Relaxed structures from a DFT study of the etch step (*O)3SiF + CH3F(g) → (*O)2SiF2 + *OCH3 (CH3F breaking the Si-O back bond) on α-cristobalite SiO2(101) with 4.9 F per nm²

They can include metastable forms, forms that only their symmetry keeps from distorting, and reference structures, such as a clean host or a free molecule. Many lattices were held, and may come from another functional. Learned potentials proposed many of the starting structures, and made any amorphous part.

A slab (1 C, 9 F, 11 H, 56 O and 32 Si atoms), relaxed in r2SCAN+rVV10 with the first 40 atoms held:
109
Lattice="12.8567 0 0 -2.0524 12.6918 0 0 0 22.5" pbc="T T F"
H 7.08 2.814 6
H 3.353 5.987 6
H -0.375 9.16 6
H 8.755 12.333 6
H 1.73 0.184 6.474
H 10.859 3.357 6.474
H 7.132 6.53 6.474
H 3.405 9.703 6.474
O 5.86 1.102 7.332
O 2.133 4.275 7.332
O 11.262 7.448 7.332
O 7.535 10.621 7.332
Si 6.589 2.542 7.355
Si 2.862 5.715 7.355
Si -0.866 8.888 7.355
Si 8.264 12.061 7.355
Si 2.254 0.295 7.843
O 9.267 0.518 7.774
Si 11.383 3.467 7.843
O 5.539 3.691 7.774
Si 7.656 6.64 7.843
O 1.812 6.864 7.774
Si 3.929 9.813 7.843
O 10.941 10.037 7.774
O 0 2.816 7.898
O 9.129 5.989 7.898
O 5.402 9.162 7.898
O 1.675 12.335 7.898
Si 5.232 0.017 8.345
O 2.383 1.84 8.29
Si 1.505 3.19 8.345
O 11.512 5.013 8.29
Si 10.634 6.363 8.345
O 7.785 8.186 8.29
Si 6.907 9.536 8.345
O 4.058 11.358 8.29
O 7.806 2.577 8.414
O 4.078 5.75 8.414
O 0.351 8.923 8.414
O 9.481 12.096 8.414
Si 9.103 1.72 8.845
Si 5.376 4.891 8.846
Si 1.65 8.064 8.846
Si 10.779 11.238 8.845
O 10.409 2.673 8.868
O 6.681 5.846 8.867
O 2.953 9.02 8.868
O -0.774 12.193 8.868
O 5.263 0.649 9.831
O 1.546 3.82 9.834
O 10.67 6.985 9.837
O 6.935 10.169 9.834
O 8.899 1.126 10.33
O 5.165 4.3 10.331
O 1.451 7.466 10.331
O 10.58 10.639 10.33
Si 4.743 0.348 11.328
O 0.314 2.07 11.322
Si 1.025 3.52 11.33
O 9.447 5.216 11.323
Si 10.143 6.672 11.33
O 5.688 8.403 11.291
Si 6.402 9.852 11.325
O 1.959 11.598 11.319
O 11.028 0.606 11.82
Si 9.542 1.236 11.81
O 3.689 1.486 11.77
O 7.289 3.785 11.806
Si 5.812 4.428 11.809
O -0.039 4.653 11.762
Si 2.083 7.6 11.814
O 9.076 7.803 11.764
Si -1.648 10.765 11.815
O 5.33 10.967 11.781
O 3.555 6.941 11.859
O -0.171 10.113 11.856
O 2.224 9.15 12.248
Si 12.522 0.963 12.294
O 9.658 2.775 12.289
Si 8.779 4.122 12.304
O 5.953 5.975 12.255
Si 5.061 7.309 12.292
Si 1.332 10.486 12.299
O -1.506 12.311 12.262
O 5.982 0.391 12.357
O 2.249 3.573 12.379
O 11.37 6.737 12.378
O 7.631 9.89 12.371
O 8.619 0.381 12.81
Si 3.543 2.713 12.809
O 4.851 3.643 12.832
Si -0.192 5.879 12.803
O 1.117 6.811 12.833
Si 8.927 9.035 12.797
O 10.239 9.966 12.821
Si 5.209 12.216 12.802
F 12.508 1.533 13.762
F 8.787 4.721 13.761
F 5.08 7.902 13.751
F 1.343 11.054 13.767
F 8.715 8.481 14.249
F 3.318 2.154 14.257
F -0.409 5.313 14.25
F 4.982 11.686 14.263
F 7.193 2.319 14.356
H 8.968 2.448 15.328
C 7.943 2.127 15.523
H 7.911 1.067 15.78
H 7.499 2.731 16.315

A slab (1 C, 9 F, 11 H, 56 O and 32 Si atoms), relaxed in r2SCAN+rVV10 with the first 40 atoms held:
109
Lattice="12.8567 0 0 -2.0524 12.6918 0 0 0 22.5" pbc="T T F"
H 7.08 2.814 6
H 3.353 5.987 6
H -0.375 9.16 6
H 8.755 12.333 6
H 1.73 0.184 6.474
H 10.859 3.357 6.474
H 7.132 6.53 6.474
H 3.405 9.703 6.474
O 5.86 1.102 7.332
O 2.133 4.275 7.332
O 11.262 7.448 7.332
O 7.535 10.621 7.332
Si 6.589 2.542 7.355
Si 2.862 5.715 7.355
Si -0.866 8.888 7.355
Si 8.264 12.061 7.355
Si 2.254 0.295 7.843
O 9.267 0.518 7.774
Si 11.383 3.467 7.843
O 5.539 3.691 7.774
Si 7.656 6.64 7.843
O 1.812 6.864 7.774
Si 3.929 9.813 7.843
O 10.941 10.037 7.774
O 0 2.816 7.898
O 9.129 5.989 7.898
O 5.402 9.162 7.898
O 1.675 12.335 7.898
Si 5.232 0.017 8.345
O 2.383 1.84 8.29
Si 1.505 3.19 8.345
O 11.512 5.013 8.29
Si 10.634 6.363 8.345
O 7.785 8.186 8.29
Si 6.907 9.536 8.345
O 4.058 11.358 8.29
O 7.806 2.577 8.414
O 4.078 5.75 8.414
O 0.351 8.923 8.414
O 9.481 12.096 8.414
Si 9.099 1.712 8.848
Si 5.377 4.893 8.844
Si 1.647 8.059 8.845
Si 10.772 11.238 8.844
O 10.406 2.666 8.861
O 6.68 5.849 8.865
O 2.95 9.019 8.869
O -0.773 12.186 8.868
O 1.569 3.865 9.812
O 10.721 7.04 9.809
O 6.943 10.161 9.841
O 5.265 0.608 9.858
O 8.897 1.102 10.333
O 5.19 4.294 10.33
O 1.447 7.407 10.307
O 10.502 10.671 10.33
O 9.252 5.461 11.23
Si 4.686 0.37 11.349
O 0.379 2.113 11.285
Si 1.042 3.581 11.306
Si 10.133 6.807 11.287
O 5.622 8.542 11.395
Si 6.428 9.944 11.353
O 1.844 11.651 11.361
Si 9.623 1.423 11.738
O 3.698 1.59 11.721
O -0.065 4.675 11.724
O 9.158 8.018 11.686
O -0.249 10.092 11.748
O 11.071 0.701 11.786
Si 5.829 4.48 11.805
Si 2.038 7.59 11.8
Si -1.68 10.82 11.791
O 5.491 11.181 11.783
O 9.84 3.026 11.891
O 7.301 3.817 11.868
O 3.533 6.984 11.888
Si 8.824 4.239 12.173
O 5.957 6.047 12.185
O 2.099 9.146 12.174
O -1.459 12.367 12.198
Si 12.576 1.018 12.254
Si 5.036 7.362 12.321
Si 1.223 10.481 12.282
O 2.26 3.671 12.363
O 11.319 6.732 12.377
O 7.633 9.965 12.423
O 5.858 0.336 12.477
Si 3.546 2.795 12.785
O 4.863 3.716 12.845
Si -0.235 5.878 12.787
O 1.079 6.8 12.826
Si 8.953 9.145 12.815
O 10.224 10.125 12.889
O 8.71 0.925 12.971
Si 4.656 11.771 13.02
F 3.641 10.638 13.458
F 12.575 1.582 13.727
F 8.96 4.673 13.684
F 5.071 7.845 13.819
F 1.064 10.991 13.763
F 3.312 2.207 14.221
F -0.459 5.288 14.224
F 8.761 8.486 14.225
C 9.203 1.24 14.298
H 9.912 2.072 14.269
F 5.393 11.988 14.386
H 9.689 0.361 14.722
H 8.351 1.52 14.914

A slab (1 C, 9 F, 11 H, 56 O and 32 Si atoms), relaxed in r2SCAN+rVV10 with the first 40 atoms held:
109
Lattice="12.8567 0 0 -2.0524 12.6918 0 0 0 22.5" pbc="T T F"
H 7.08 2.814 6
H 3.353 5.987 6
H -0.375 9.16 6
H 8.755 12.333 6
H 1.73 0.184 6.474
H 10.859 3.357 6.474
H 7.132 6.53 6.474
H 3.405 9.703 6.474
O 5.86 1.102 7.332
O 2.133 4.275 7.332
O 11.262 7.448 7.332
O 7.535 10.621 7.332
Si 6.589 2.542 7.355
Si 2.862 5.715 7.355
Si -0.866 8.888 7.355
Si 8.264 12.061 7.355
Si 2.254 0.295 7.843
O 9.267 0.518 7.774
Si 11.383 3.467 7.843
O 5.539 3.691 7.774
Si 7.656 6.64 7.843
O 1.812 6.864 7.774
Si 3.929 9.813 7.843
O 10.941 10.037 7.774
O 0 2.816 7.898
O 9.129 5.989 7.898
O 5.402 9.162 7.898
O 1.675 12.335 7.898
Si 5.232 0.017 8.345
O 2.383 1.84 8.29
Si 1.505 3.19 8.345
O 11.512 5.013 8.29
Si 10.634 6.363 8.345
O 7.785 8.186 8.29
Si 6.907 9.536 8.345
O 4.058 11.358 8.29
O 7.806 2.577 8.414
O 4.078 5.75 8.414
O 0.351 8.923 8.414
O 9.481 12.096 8.414
Si 9.104 1.719 8.846
Si 5.376 4.892 8.844
Si 1.649 8.064 8.846
Si 10.779 11.238 8.845
O 10.409 2.674 8.867
O 6.681 5.846 8.868
O 2.953 9.02 8.868
O -0.773 12.193 8.868
O 5.266 0.645 9.833
O 1.545 3.82 9.834
O 10.67 6.989 9.835
O 6.934 10.167 9.834
O 8.904 1.127 10.332
O 5.165 4.299 10.329
O 1.45 7.465 10.331
O 10.581 10.639 10.33
Si 4.739 0.354 11.329
O 0.298 2.082 11.324
Si 1.015 3.529 11.329
O 9.432 5.234 11.319
Si 10.136 6.686 11.328
O 5.673 8.421 11.303
Si 6.394 9.868 11.325
O 1.946 11.609 11.324
O 11.02 0.61 11.841
Si 9.537 1.247 11.816
O 3.687 1.501 11.756
O 7.287 3.792 11.819
Si 5.813 4.436 11.805
O -0.041 4.67 11.756
Si 2.078 7.606 11.815
O 9.074 7.825 11.753
Si -1.652 10.773 11.816
O 5.33 10.994 11.768
O 3.549 6.944 11.867
O -0.177 10.116 11.865
O 5.951 5.984 12.249
O 2.223 9.157 12.241
Si 12.518 0.971 12.3
O 9.665 2.792 12.272
Si 8.782 4.133 12.305
Si 5.055 7.317 12.297
Si 1.327 10.491 12.303
O -1.505 12.322 12.251
O 5.965 0.399 12.373
O 2.24 3.58 12.38
O 11.36 6.747 12.379
O 7.621 9.903 12.374
O 8.599 0.411 12.814
Si 3.539 2.724 12.796
O 4.849 3.655 12.833
Si -0.201 5.891 12.802
O 1.108 6.825 12.835
Si 8.92 9.05 12.794
O 10.23 9.984 12.825
Si 5.202 12.228 12.809
F 12.527 1.535 13.77
F 8.789 4.744 13.758
F 5.077 7.89 13.764
F 1.343 11.052 13.773
F -0.413 5.321 14.248
F 8.71 8.483 14.242
F 3.333 2.164 14.25
F 4.974 11.669 14.256
F 7.299 2.348 14.416
H 6.739 4.092 15.286
H 5.648 2.688 15.538
C 6.686 3.02 15.481
H 7.224 2.772 16.396

A slab (1 C, 9 F, 11 H, 56 O and 32 Si atoms), relaxed in r2SCAN+rVV10 with the first 40 atoms held:
109
Lattice="12.8567 0 0 -2.0524 12.6918 0 0 0 22.5" pbc="T T F"
H 7.08 2.814 6
H 3.353 5.987 6
H -0.375 9.16 6
H 8.755 12.333 6
H 1.73 0.184 6.474
H 10.859 3.357 6.474
H 7.132 6.53 6.474
H 3.405 9.703 6.474
O 5.86 1.102 7.332
O 2.133 4.275 7.332
O 11.262 7.448 7.332
O 7.535 10.621 7.332
Si 6.589 2.542 7.355
Si 2.862 5.715 7.355
Si -0.866 8.888 7.355
Si 8.264 12.061 7.355
Si 2.254 0.295 7.843
O 9.267 0.518 7.774
Si 11.383 3.467 7.843
O 5.539 3.691 7.774
Si 7.656 6.64 7.843
O 1.812 6.864 7.774
Si 3.929 9.813 7.843
O 10.941 10.037 7.774
O 0 2.816 7.898
O 9.129 5.989 7.898
O 5.402 9.162 7.898
O 1.675 12.335 7.898
Si 5.232 0.017 8.345
O 2.383 1.84 8.29
Si 1.505 3.19 8.345
O 11.512 5.013 8.29
Si 10.634 6.363 8.345
O 7.785 8.186 8.29
Si 6.907 9.536 8.345
O 4.058 11.358 8.29
O 7.806 2.577 8.414
O 4.078 5.75 8.414
O 0.351 8.923 8.414
O 9.481 12.096 8.414
Si 9.104 1.72 8.844
Si 5.376 4.892 8.845
Si 1.65 8.063 8.848
Si 10.779 11.238 8.845
O 10.409 2.674 8.868
O 6.681 5.846 8.868
O 2.952 9.022 8.865
O -0.774 12.193 8.867
O 5.263 0.649 9.833
O 1.533 3.818 9.834
O 10.663 6.992 9.834
O 6.939 10.169 9.833
O 8.896 1.127 10.33
O 5.168 4.299 10.33
O 1.462 7.457 10.329
O 10.574 10.646 10.332
Si 4.684 0.394 11.317
O 0.211 2.13 11.322
Si 0.962 3.562 11.321
O 9.328 5.3 11.309
Si 10.088 6.727 11.318
O 5.601 8.475 11.301
Si 6.362 9.9 11.315
O 1.856 11.669 11.314
O 3.661 1.575 11.711
O -0.08 4.727 11.714
O 9.05 7.899 11.711
O 5.325 11.071 11.713
Si 9.496 1.294 11.822
Si 5.77 4.47 11.822
Si 2.047 7.642 11.83
Si -1.688 10.811 11.828
O 10.963 0.628 11.906
O 7.233 3.793 11.905
O 3.513 6.974 11.941
O -0.223 10.143 11.921
O 9.644 2.85 12.228
O 5.929 6.028 12.217
O 2.204 9.213 12.169
O -1.539 12.368 12.231
Si 12.474 1.008 12.313
Si 8.743 4.18 12.307
Si 5.029 7.357 12.312
Si 1.294 10.526 12.3
O 5.89 0.413 12.393
O 2.167 3.6 12.394
O 11.285 6.756 12.398
O 7.562 9.93 12.394
O 8.501 0.531 12.832
Si 3.484 2.763 12.791
O 4.775 3.721 12.842
Si -0.248 5.924 12.79
O 1.033 6.888 12.821
Si 8.88 9.091 12.788
O 10.168 10.052 12.835
Si 5.155 12.268 12.783
F 12.518 1.566 13.783
F 8.792 4.744 13.775
F 5.133 7.931 13.775
F 1.368 11.075 13.775
F 3.287 2.151 14.222
F -0.439 5.315 14.222
F 8.683 8.485 14.222
F 4.96 11.665 14.221
F 2.366 8.284 14.948
H 3.886 9.583 15.284
C 3.021 9.175 15.806
H 2.324 9.971 16.069
H 3.336 8.624 16.694

A slab (1 C, 9 F, 11 H, 56 O and 32 Si atoms), relaxed in r2SCAN+rVV10 with the first 40 atoms held:
109
Lattice="12.8567 0 0 -2.0524 12.6918 0 0 0 22.5" pbc="T T F"
H 7.08 2.814 6
H 3.353 5.987 6
H -0.375 9.16 6
H 8.755 12.333 6
H 1.73 0.184 6.474
H 10.859 3.357 6.474
H 7.132 6.53 6.474
H 3.405 9.703 6.474
O 5.86 1.102 7.332
O 2.133 4.275 7.332
O 11.262 7.448 7.332
O 7.535 10.621 7.332
Si 6.589 2.542 7.355
Si 2.862 5.715 7.355
Si -0.866 8.888 7.355
Si 8.264 12.061 7.355
Si 2.254 0.295 7.843
O 9.267 0.518 7.774
Si 11.383 3.467 7.843
O 5.539 3.691 7.774
Si 7.656 6.64 7.843
O 1.812 6.864 7.774
Si 3.929 9.813 7.843
O 10.941 10.037 7.774
O 0 2.816 7.898
O 9.129 5.989 7.898
O 5.402 9.162 7.898
O 1.675 12.335 7.898
Si 5.232 0.017 8.345
O 2.383 1.84 8.29
Si 1.505 3.19 8.345
O 11.512 5.013 8.29
Si 10.634 6.363 8.345
O 7.785 8.186 8.29
Si 6.907 9.536 8.345
O 4.058 11.358 8.29
O 7.806 2.577 8.414
O 4.078 5.75 8.414
O 0.351 8.923 8.414
O 9.481 12.096 8.414
Si 9.104 1.719 8.846
Si 5.376 4.892 8.845
Si 1.649 8.065 8.846
Si 10.779 11.238 8.846
O 10.408 2.674 8.867
O 6.681 5.846 8.867
O 2.954 9.02 8.867
O -0.773 12.193 8.867
O 5.264 0.648 9.833
O 1.539 3.819 9.833
O 10.665 6.993 9.834
O 6.937 10.164 9.834
O 8.898 1.124 10.331
O 5.168 4.298 10.329
O 1.448 7.47 10.332
O 10.574 10.643 10.33
Si 4.699 0.371 11.319
O 0.224 2.113 11.309
Si 0.974 3.545 11.32
O 9.354 5.284 11.307
Si 10.102 6.717 11.321
O 5.626 8.457 11.313
Si 6.375 9.89 11.321
O 1.899 11.63 11.303
O 3.657 1.533 11.726
O -0.066 4.712 11.718
O 9.059 7.878 11.727
O 5.331 11.05 11.725
Si 9.504 1.281 11.823
Si 5.776 4.451 11.821
Si 2.048 7.629 11.826
Si -1.678 10.801 11.823
O 10.973 0.617 11.895
O 7.245 3.787 11.889
O 3.517 6.965 11.909
O -0.209 10.137 11.896
O 9.65 2.836 12.235
O 5.925 6.006 12.234
O 2.197 9.185 12.234
O -1.531 12.356 12.233
Si 12.482 0.998 12.306
Si 8.753 4.169 12.304
Si 5.031 7.339 12.307
Si 1.3 10.519 12.305
O 5.907 0.403 12.389
O 2.182 3.579 12.389
O 11.31 6.75 12.39
O 7.583 9.924 12.39
O 8.516 0.511 12.833
Si 3.491 2.733 12.795
O 4.789 3.683 12.833
Si -0.236 5.906 12.793
O 1.059 6.86 12.837
Si 8.894 9.08 12.795
O 10.19 10.031 12.833
Si 5.166 12.253 12.792
F 12.525 1.57 13.771
F 8.791 4.743 13.767
F 5.084 7.908 13.776
F 1.354 11.094 13.767
F 3.29 2.139 14.231
F -0.436 5.298 14.223
F 8.69 8.484 14.23
F 4.966 11.653 14.228
H 3.337 9.658 14.974
H 2.692 8.037 15.394
C 3.085 8.978 15.789
H 3.97 8.785 16.399
F 2.111 9.57 16.58

A slab (1 C, 9 F, 11 H, 56 O and 32 Si atoms), relaxed in r2SCAN+rVV10 with the first 40 atoms held:
109
Lattice="12.8567 0 0 -2.0524 12.6918 0 0 0 22.5" pbc="T T F"
H 7.08 2.814 6
H 3.353 5.987 6
H -0.375 9.16 6
H 8.755 12.333 6
H 1.73 0.184 6.474
H 10.859 3.357 6.474
H 7.132 6.53 6.474
H 3.405 9.703 6.474
O 5.86 1.102 7.332
O 2.133 4.275 7.332
O 11.262 7.448 7.332
O 7.535 10.621 7.332
Si 6.589 2.542 7.355
Si 2.862 5.715 7.355
Si -0.866 8.888 7.355
Si 8.264 12.061 7.355
Si 2.254 0.295 7.843
O 9.267 0.518 7.774
Si 11.383 3.467 7.843
O 5.539 3.691 7.774
Si 7.656 6.64 7.843
O 1.812 6.864 7.774
Si 3.929 9.813 7.843
O 10.941 10.037 7.774
O 0 2.816 7.898
O 9.129 5.989 7.898
O 5.402 9.162 7.898
O 1.675 12.335 7.898
Si 5.232 0.017 8.345
O 2.383 1.84 8.29
Si 1.505 3.19 8.345
O 11.512 5.013 8.29
Si 10.634 6.363 8.345
O 7.785 8.186 8.29
Si 6.907 9.536 8.345
O 4.058 11.358 8.29
O 7.806 2.577 8.414
O 4.078 5.75 8.414
O 0.351 8.923 8.414
O 9.481 12.096 8.414
Si 9.103 1.72 8.845
Si 5.376 4.892 8.846
Si 1.65 8.064 8.846
Si 10.779 11.238 8.845
O 10.409 2.673 8.868
O 6.681 5.846 8.867
O 2.953 9.02 8.868
O -0.774 12.193 8.868
O 5.265 0.648 9.831
O 1.545 3.817 9.834
O 10.67 6.985 9.837
O 6.936 10.169 9.834
O 8.898 1.126 10.33
O 5.163 4.3 10.33
O 1.451 7.465 10.331
O 10.58 10.638 10.329
Si 4.745 0.341 11.327
O 0.321 2.062 11.325
Si 1.029 3.514 11.332
O 9.462 5.205 11.322
Si 10.149 6.666 11.331
O 5.697 8.394 11.286
Si 6.407 9.845 11.325
O 1.964 11.589 11.311
O 11.029 0.603 11.816
Si 9.542 1.231 11.809
O 3.689 1.474 11.773
O 7.294 3.785 11.794
Si 5.815 4.422 11.807
O -0.036 4.645 11.769
Si 2.086 7.596 11.813
O 9.077 7.789 11.77
Si -1.646 10.759 11.814
O 5.332 10.953 11.79
O 3.559 6.939 11.853
O -0.169 10.11 11.852
Si 12.523 0.957 12.294
O 9.657 2.768 12.296
Si 8.782 4.117 12.302
O 5.953 5.967 12.261
Si 5.065 7.304 12.29
O 2.225 9.144 12.252
Si 1.334 10.481 12.295
O -1.508 12.304 12.267
O 5.984 0.381 12.356
O 2.257 3.568 12.376
O 11.379 6.735 12.375
O 7.637 9.882 12.37
O 8.622 0.372 12.807
Si 3.549 2.705 12.808
O 4.861 3.629 12.828
Si -0.187 5.874 12.804
O 1.125 6.803 12.833
Si 8.931 9.025 12.798
O 10.245 9.953 12.819
Si 5.211 12.207 12.804
F 5.081 7.902 13.746
F 12.503 1.528 13.763
F 8.782 4.726 13.756
F 1.344 11.056 13.761
F 3.322 2.151 14.258
F 7.227 2.341 14.342
F -0.408 5.315 14.254
F 8.718 8.477 14.253
F 4.985 11.688 14.269
H 9.047 2.268 15.237
C 7.994 2.149 15.499
H 7.8 1.143 15.872
H 7.697 2.901 16.231

A slab (1 C, 9 F, 11 H, 56 O and 32 Si atoms), relaxed in r2SCAN+rVV10 with the first 40 atoms held:
109
Lattice="12.8567 0 0 -2.0524 12.6918 0 0 0 22.5" pbc="T T F"
H 7.08 2.814 6
H 3.353 5.987 6
H -0.375 9.16 6
H 8.755 12.333 6
H 1.73 0.184 6.474
H 10.859 3.357 6.474
H 7.132 6.53 6.474
H 3.405 9.703 6.474
O 5.86 1.102 7.332
O 2.133 4.275 7.332
O 11.262 7.448 7.332
O 7.535 10.621 7.332
Si 6.589 2.542 7.355
Si 2.862 5.715 7.355
Si -0.866 8.888 7.355
Si 8.264 12.061 7.355
Si 2.254 0.295 7.843
O 9.267 0.518 7.774
Si 11.383 3.467 7.843
O 5.539 3.691 7.774
Si 7.656 6.64 7.843
O 1.812 6.864 7.774
Si 3.929 9.813 7.843
O 10.941 10.037 7.774
O 0 2.816 7.898
O 9.129 5.989 7.898
O 5.402 9.162 7.898
O 1.675 12.335 7.898
Si 5.232 0.017 8.345
O 2.383 1.84 8.29
Si 1.505 3.19 8.345
O 11.512 5.013 8.29
Si 10.634 6.363 8.345
O 7.785 8.186 8.29
Si 6.907 9.536 8.345
O 4.058 11.358 8.29
O 7.806 2.577 8.414
O 4.078 5.75 8.414
O 0.351 8.923 8.414
O 9.481 12.096 8.414
Si 9.099 1.712 8.848
Si 5.377 4.893 8.844
Si 1.647 8.06 8.844
Si 10.772 11.238 8.844
O 10.406 2.666 8.861
O 6.68 5.849 8.865
O 2.951 9.02 8.87
O -0.773 12.186 8.868
O 1.57 3.868 9.81
O 10.722 7.039 9.81
O 6.942 10.16 9.842
O 5.265 0.61 9.858
O 8.895 1.103 10.333
O 5.191 4.294 10.331
O 1.449 7.407 10.306
O 10.501 10.67 10.329
O 9.25 5.458 11.228
Si 4.687 0.371 11.348
O 0.391 2.111 11.283
Si 1.045 3.583 11.304
Si 10.132 6.803 11.287
O 5.621 8.54 11.397
Si 6.428 9.943 11.354
O 1.844 11.652 11.358
Si 9.627 1.423 11.735
O 3.697 1.59 11.722
O -0.066 4.673 11.721
O 9.157 8.015 11.687
O -0.248 10.091 11.744
O 11.077 0.704 11.775
Si 5.829 4.479 11.807
Si 2.038 7.59 11.801
Si -1.68 10.818 11.79
O 5.491 11.179 11.786
O 9.841 3.025 11.892
O 7.301 3.815 11.874
O 3.533 6.985 11.893
Si 12.58 1.018 12.248
Si 8.824 4.238 12.175
O 5.957 6.045 12.187
O 2.099 9.147 12.174
O -1.458 12.364 12.198
Si 5.037 7.361 12.325
Si 1.222 10.482 12.279
O 2.263 3.678 12.359
O 11.316 6.726 12.377
O 7.633 9.963 12.423
O 5.858 0.336 12.477
Si 3.545 2.797 12.784
O 4.863 3.716 12.847
Si -0.236 5.875 12.785
O 1.076 6.801 12.824
Si 8.954 9.142 12.815
O 10.225 10.121 12.888
O 8.723 0.918 12.972
Si 4.656 11.771 13.022
F 3.642 10.639 13.461
F 12.578 1.583 13.721
F 8.963 4.675 13.684
F 5.076 7.843 13.822
F 1.063 10.995 13.758
F 3.304 2.21 14.22
F -0.457 5.284 14.221
F 8.761 8.484 14.226
C 9.243 1.209 14.294
H 9.969 2.026 14.263
F 5.392 11.993 14.387
H 9.719 0.315 14.699
H 8.409 1.498 14.929

A slab (1 C, 9 F, 11 H, 56 O and 32 Si atoms), relaxed in r2SCAN+rVV10 with the first 40 atoms held:
109
Lattice="12.8567 0 0 -2.0524 12.6918 0 0 0 22.5" pbc="T T F"
H 7.08 2.814 6
H 3.353 5.987 6
H -0.375 9.16 6
H 8.755 12.333 6
H 1.73 0.184 6.474
H 10.859 3.357 6.474
H 7.132 6.53 6.474
H 3.405 9.703 6.474
O 5.86 1.102 7.332
O 2.133 4.275 7.332
O 11.262 7.448 7.332
O 7.535 10.621 7.332
Si 6.589 2.542 7.355
Si 2.862 5.715 7.355
Si -0.866 8.888 7.355
Si 8.264 12.061 7.355
Si 2.254 0.295 7.843
O 9.267 0.518 7.774
Si 11.383 3.467 7.843
O 5.539 3.691 7.774
Si 7.656 6.64 7.843
O 1.812 6.864 7.774
Si 3.929 9.813 7.843
O 10.941 10.037 7.774
O 0 2.816 7.898
O 9.129 5.989 7.898
O 5.402 9.162 7.898
O 1.675 12.335 7.898
Si 5.232 0.017 8.345
O 2.383 1.84 8.29
Si 1.505 3.19 8.345
O 11.512 5.013 8.29
Si 10.634 6.363 8.345
O 7.785 8.186 8.29
Si 6.907 9.536 8.345
O 4.058 11.358 8.29
O 7.806 2.577 8.414
O 4.078 5.75 8.414
O 0.351 8.923 8.414
O 9.481 12.096 8.414
Si 9.1 1.712 8.848
Si 5.377 4.893 8.844
Si 1.647 8.059 8.844
Si 10.772 11.237 8.844
O 10.406 2.667 8.862
O 6.68 5.849 8.866
O 2.951 9.019 8.87
O -0.773 12.186 8.868
O 1.567 3.862 9.813
O 10.719 7.042 9.809
O 6.942 10.163 9.84
O 5.267 0.612 9.856
O 8.9 1.1 10.333
O 5.192 4.294 10.331
O 1.448 7.405 10.306
O 10.5 10.666 10.328
O 9.274 5.437 11.219
Si 4.694 0.366 11.348
O 0.397 2.099 11.291
Si 1.049 3.572 11.309
Si 10.139 6.792 11.288
O 5.643 8.532 11.401
Si 6.44 9.939 11.356
O 1.861 11.642 11.354
Si 9.628 1.41 11.738
O 3.698 1.577 11.728
O -0.063 4.658 11.732
O 9.149 7.986 11.704
O -0.235 10.087 11.721
O 11.08 0.694 11.776
Si 5.835 4.472 11.806
Si 2.046 7.583 11.797
Si -1.671 10.805 11.784
O 5.499 11.169 11.795
O 9.844 3.011 11.91
O 7.308 3.81 11.864
O 3.544 6.981 11.878
Si 8.831 4.23 12.174
O 5.963 6.036 12.194
O 2.106 9.137 12.178
O -1.457 12.35 12.202
Si 12.583 1.004 12.253
Si 5.045 7.355 12.323
Si 1.231 10.474 12.272
O 2.271 3.67 12.359
O 11.33 6.725 12.372
O 7.655 9.968 12.413
O 5.868 0.335 12.473
Si 3.551 2.788 12.787
O 4.873 3.702 12.845
Si -0.227 5.869 12.787
O 1.091 6.786 12.822
Si 8.962 9.131 12.818
O 10.249 10.091 12.883
O 8.718 0.896 12.967
Si 4.661 11.769 13.025
F 3.638 10.642 13.459
F 12.576 1.565 13.727
F 8.958 4.682 13.68
F 1.055 10.988 13.749
F 5.069 7.839 13.82
F 3.312 2.208 14.225
F -0.452 5.29 14.228
F 8.756 8.495 14.236
C 9.186 1.241 14.296
H 9.936 2.037 14.258
F 5.384 11.988 14.397
H 9.618 0.356 14.764
H 8.33 1.584 14.876
